TaTi2 (Cmmm)

TaTi2 was built from TaNb2 (Cmmm; itself a constructed crystal) by replacing Nb by Ti.

r2SCAN: meta-GGA DFT (our DFT code), gave the structure
PBEsol: plane-wave DFT (our DFT code), relaxed for itself

Computing times, on virtual CPUs of a shared AMD EPYC server
Method | k-points | One run
r2SCAN (our DFT code) | 8×8×11 | 54 s on 1 CPU
PBEsol (our DFT code) | 8×8×11 | 40 s on 1 CPU
v2-sregTM (VASP) | 8×8×11 | not given
r2SCAN+D3(BJ) (our DFT code) | 8×8×11 | 54 s on 2 CPUs
HSE06 (our DFT code) | 7×7×9 | 50 s on 6 CPUs
HISS+SOC (our DFT code) | 7×7×9 | 3.1 min on 16 CPUs
One run is the wall time to compute the 6-atom cell from scratch, at fixed geometry with those k-points, plus any analysis of its bands, orbitals and charges, which differs between methods.

A machine-learned potential finds that this structure, once disturbed, distorts and gains at least 28 meV per atom. The plasma energy is the unscreened one, from the bands' slopes on the Fermi surface, which was sampled on a fine grid of its own, and not on the k-mesh. It is not the plasmon's energy, which is shifted by transitions between bands. Among metals that have been measured, Drude fits to optical data mostly come within 10% of such values for simple and noble metals. They are up to about 40% lower for transition metals and their compounds, and lower still for strongly correlated ones. The mean over directions is a root mean square. Spin-orbit coupling can matter with Ta: in tests on metals with 5d elements, it lowered the plasma energy by 5% typically and 17% at most. The product ρλ of resistivity and mean free path follows from the Fermi surface alone, which was sampled on a fine grid of its own, and not on the k-mesh. It assumes one mean free path λ for all electrons, and gives neither ρ nor λ by itself. The smaller it is, the less resistivity a thin film's or wire's surfaces add. As a guide to real films it is rough: among metals that have been measured, fits to resistivity against thickness match it for some, and are larger for most, at times tenfold. The mean over directions is a harmonic one. Spin-orbit coupling can matter with Ta: in tests on W and Pt, it raised ρλ by 10 to 25%.

The crystal is orthorhombic (Cmmm). Its primitive cell in extended XYZ format, in Å:
6
Lattice="2.2924 -6.8088 0 2.2924 6.8088 0 0 0 3.3314" pbc="T T T"
Ti 0 0 0
Ti 2.292 0 1.666
Ti 2.292 -4.495 1.666
Ti 2.292 4.495 1.666
Ta 2.292 -2.249 0
Ta 2.292 2.249 0

Property | r2SCAN | PBEsol
Formation energy (eV/atom) | 0.128 | 0.098
Volume per atom (Å³) | 17.33 | 16.78
Drude plasma energy (mean over directions), in eV | 5.42 | 5.71
Resistivity times mean free path, ρλ (mean over directions), in 10⁻¹⁶ Ω m² | 5.54 | 5.10

It has no band gap in r2SCAN, and the states at the Fermi level are mainly Ti d and Ta d. It has none in HSE06 or HISS+SOC either.

At 0 K, PBEsol finds it unstable, with imaginary vibration at the zone centre (down to 88i cm⁻¹). In r2SCAN it is unstable against its elements.